Relaxed structures: Fm-3m Na2O(111) on R-3m Th3N4(0001)

1 cell of Na2O(111) on 1 of Th3N4(0001), with [01-1] along [1-210]; the film is strained by +0.3% and +0.3% in the plane and −0.1% along its normal. The learned potential PET-MAD placed the film on the substrate, for up to three pairs of terminations. DFT then relaxed up to 6 Å on each side of the interface, with the rest of the substrate held and the rest of the film rigid, and the same atoms of each slab alone.

The interface (8 N, 12 Na, 6 O and 6 Th atoms), relaxed in r2SCAN+rVV10:
32
Lattice="3.872 0 0 -1.936 3.3533 0 0 0 48" pbc="T T F"
N 1.919 1.102 6.564
Th -0.017 2.219 7.135
N -1.931 3.352 8.958
Th 1.922 1.105 10.167
N 0 2.236 11.351
Th 0 0 13.195
N 1.936 1.118 13.771
N 0 0 15.646
Th 1.936 1.118 16.222
N 0 2.236 18.066
Th 0.001 0.001 19.256
N 1.935 1.119 20.442
Th -0.001 2.239 22.25
N -0.001 0.003 22.794
Na 1.933 1.122 24.457
O -0.003 2.24 24.99
Na -0.003 0.006 25.651
Na -0.007 2.238 27.314
O 3.865 0.003 28.071
Na 1.928 1.121 28.856
Na 3.862 0.003 30.437
O 1.926 1.121 31.224
Na -0.01 2.239 32.012
Na 1.926 1.121 33.587
O -0.01 2.239 34.374
Na 3.862 0.003 35.162
Na -0.01 2.239 36.737
O 3.865 0.005 37.522
Na 1.928 1.12 38.298
Na 3.866 0.008 39.874
O 1.93 1.125 40.678
Na -0.003 2.241 41.498

The slab of R-3m Th3N4(0001) alone (8 N and 6 Th atoms), relaxed in r2SCAN+rVV10:
14
Lattice="3.872 0 0 -1.936 3.3533 0 0 0 30.24" pbc="T T F"
N 1.919 1.102 6.979
Th -0.017 2.219 7.55
N -1.931 3.352 9.373
Th 1.922 1.105 10.582
N 0 2.236 11.766
Th 0 0 13.61
N 1.936 1.118 14.185
N 0 0 16.061
Th 1.936 1.118 16.637
N 0 2.236 18.48
Th 0.001 0.001 19.674
N 1.936 1.119 20.854
Th 0 2.235 22.674
N 0 0 23.209

The strained slab of Fm-3m Na2O(111) alone (12 Na and 6 O atoms), relaxed in r2SCAN+rVV10:
18
Lattice="3.872 0 0 -1.936 3.3533 0 0 0 30.72" pbc="T T F"
Na 1.925 1.12 6.655
O -0.011 2.238 7.465
Na 3.86 0.003 8.253
Na -0.013 2.239 9.834
O 3.858 0.004 10.627
Na 1.922 1.122 11.413
Na 3.856 0.005 12.992
O 1.92 1.123 13.78
Na -0.016 2.24 14.567
Na 1.92 1.123 16.142
O -0.016 2.24 16.93
Na 3.856 0.005 17.717
Na -0.016 2.24 19.292
O 3.859 0.007 20.078
Na 1.923 1.121 20.854
Na 3.861 0.01 22.43
O 1.924 1.126 23.234
Na -0.008 2.243 24.053
